Relaxed structures from a DFT study of interstitial He at the I1 stacking fault on (0001) in InN (P63mc)

They can include metastable forms and reference structures, such as a clean host or a free molecule. Learned potentials proposed many of the starting structures, and made any amorphous part.

A guest at one site (HeIn108N108), relaxed in r2SCAN:
217
Lattice="10.6427 -6.1446 0 0 12.2892 0 -1.7738 1.0241 25.7689" pbc="T T T"
In 8.86 -3.067 0
In 5.33 3.078 0
In 1.774 9.206 0
N 5.319 -3.072 2.163
N 8.864 -3.07 2.169
N 0 0 2.159
N 3.547 0 2.159
N 7.094 0.002 2.163
N 1.774 3.072 2.159
N 5.325 3.075 2.169
N 8.871 3.073 2.163
N -0.001 6.143 2.163
N 3.548 6.143 2.163
N 7.096 6.146 2.162
N 1.774 9.212 2.169
In -0.001 2.049 2.85
In 3.549 2.049 2.85
In 7.093 -4.096 2.857
In 5.321 -1.024 2.854
In 8.867 -1.022 2.857
In 7.097 2.049 2.857
In 1.774 5.12 2.854
In 5.323 5.122 2.857
In 8.869 5.121 2.854
In -0.001 8.191 2.857
In 3.548 8.191 2.857
In 1.774 11.264 2.85
N 7.094 -4.096 5.026
N 1.774 -1.024 5.02
N 5.321 -1.024 5.023
N 8.869 -1.023 5.026
N 0 2.048 5.02
N 3.547 2.048 5.02
N 7.096 2.048 5.026
N 1.774 5.12 5.023
N 5.322 5.122 5.026
N 8.869 5.121 5.023
N 0 8.192 5.026
N 3.548 8.192 5.026
In 5.321 -3.072 5.716
In 8.869 -3.072 5.714
In 0.001 0.001 5.713
In 3.547 0.001 5.713
In 7.094 0 5.716
In 1.774 3.072 5.713
In 5.321 3.072 5.714
In 8.869 3.073 5.716
In 0 6.144 5.716
In 3.547 6.144 5.716
In 7.096 6.145 5.716
In 1.774 9.218 5.714
N 5.321 -3.072 7.885
N 8.869 -3.072 7.884
N 0 0 7.883
N 3.547 0 7.883
N 7.095 0 7.885
N 1.774 3.072 7.883
N 5.321 3.072 7.884
N 8.869 3.073 7.885
N 0 6.144 7.885
N 3.547 6.145 7.885
N 7.095 6.145 7.885
N 1.774 9.217 7.884
In 7.095 -4.096 8.576
In 1.774 -1.024 8.575
In 5.321 -1.023 8.576
In 8.869 -1.024 8.576
In 0 2.048 8.576
In 3.547 2.049 8.575
In 7.095 2.049 8.576
In 1.774 5.12 8.576
In 5.321 5.12 8.576
In 8.87 5.121 8.576
In 0 8.193 8.576
In 3.547 8.193 8.576
N 7.095 -4.096 10.745
N 1.773 -1.024 10.744
N 5.321 -1.023 10.745
N 8.869 -1.024 10.745
N 0 2.049 10.745
N 3.547 2.049 10.744
N 7.095 2.049 10.745
N 1.774 5.12 10.745
N 5.322 5.121 10.745
N 8.87 5.121 10.745
N 0 8.193 10.745
N 3.547 8.193 10.745
In 5.321 -3.072 11.439
In 8.869 -3.072 11.44
In 0 0.001 11.44
In 3.547 0.001 11.439
In 7.095 0 11.439
In 1.774 3.072 11.44
In 5.321 3.073 11.439
In 8.869 3.073 11.439
In 0 6.144 11.439
In 3.548 6.145 11.439
In 7.096 6.145 11.439
In 1.773 9.217 11.439
N 5.321 -3.071 13.615
N 8.869 -3.072 13.615
N 0 0.001 13.616
N 3.546 0.001 13.614
N 7.095 0 13.615
N 1.773 3.072 13.616
N 5.321 3.073 13.615
N 8.869 3.073 13.615
N 0 6.144 13.614
N 3.548 6.144 13.615
N 7.096 6.146 13.614
N 1.773 9.217 13.615
In 8.869 -5.12 14.314
In 3.547 -2.047 14.311
In 7.096 -2.048 14.313
In 1.773 1.025 14.315
In 5.32 1.024 14.311
In 8.869 1.024 14.311
In 0 4.096 14.314
In 3.547 4.096 14.313
In 7.095 4.097 14.311
In 1.773 7.169 14.311
In 5.322 7.169 14.311
In 0 10.242 14.313
N 8.87 -5.12 16.484
N 3.547 -2.046 16.479
N 7.096 -2.048 16.483
N 1.773 1.025 16.484
N 5.32 1.024 16.479
N 8.869 1.023 16.479
N 0 4.096 16.484
N 3.546 4.096 16.483
N 7.095 4.098 16.479
N 1.773 7.168 16.479
N 5.322 7.169 16.479
N 0 10.242 16.483
In 5.319 -3.072 17.169
In 8.869 -3.072 17.178
In 0 0.001 17.178
In 3.547 0.001 17.175
In 7.094 0.002 17.169
In 1.773 3.072 17.178
In 5.323 3.072 17.169
In 8.868 3.071 17.169
In 0 6.144 17.174
In 3.548 6.147 17.169
In 7.096 6.145 17.174
In 1.775 9.216 17.169
N 8.867 -3.071 19.349
N 3.546 0.001 19.344
N 7.093 0.005 19.338
N 1.775 3.074 19.349
N 5.326 3.073 19.338
N 8.866 3.069 19.338
N 0 6.143 19.343
N 3.55 6.149 19.338
N 7.096 6.146 19.343
N 1.776 9.213 19.338
N 5.316 9.217 19.338
N 0 12.288 19.349
In 8.869 -5.12 20.044
In 3.545 -2.047 20.034
In 7.087 -2.043 20.021
In 1.774 1.025 20.044
In 5.319 1.027 20.034
In 8.868 1.022 20.034
In 0 4.097 20.044
In 3.555 4.101 20.021
In 7.098 4.097 20.034
In 1.774 7.166 20.034
In 5.323 7.171 20.034
In 0 10.232 20.021
N 8.877 -5.116 22.214
N 7.064 -2.03 22.189
N 1.766 1.029 22.215
N 5.315 1.031 22.204
N 8.866 1.016 22.204
N 0 4.088 22.215
N 3.579 4.115 22.189
N 7.104 4.099 22.204
N 1.776 7.16 22.204
N 5.327 7.176 22.204
N 0 10.205 22.189
N 3.538 10.243 22.204
In 8.822 -3.045 22.876
In 3.542 0.004 22.897
In 7.085 0.009 22.9
In 1.821 3.1 22.877
In 5.334 3.076 22.9
In 8.866 3.06 22.9
In 0 6.138 22.896
In 7.101 6.148 22.896
In 3.557 6.154 22.9
In 1.777 9.204 22.9
In 5.309 9.221 22.9
In 0 12.235 22.877
He 0 2.048 23.956
N 5.316 -3.07 25.068
N 8.844 -3.058 25.067
N 3.55 -0.001 25.067
N 7.09 0.003 25.068
N 1.798 3.086 25.068
N 5.326 3.075 25.068
N 8.868 3.067 25.068
N 0 6.148 25.067
N 3.552 6.148 25.068
N 7.092 6.143 25.067
N 1.774 9.211 25.068
N 0 12.261 25.068
In 1.778 1.022 25.758
In 5.319 1.028 25.762
In 8.866 1.021 25.762
In 0 4.102 25.758
In 7.099 4.096 25.762
In 1.776 7.165 25.762
In 5.323 7.173 25.762
In 8.864 7.166 25.758
In 3.543 10.241 25.762
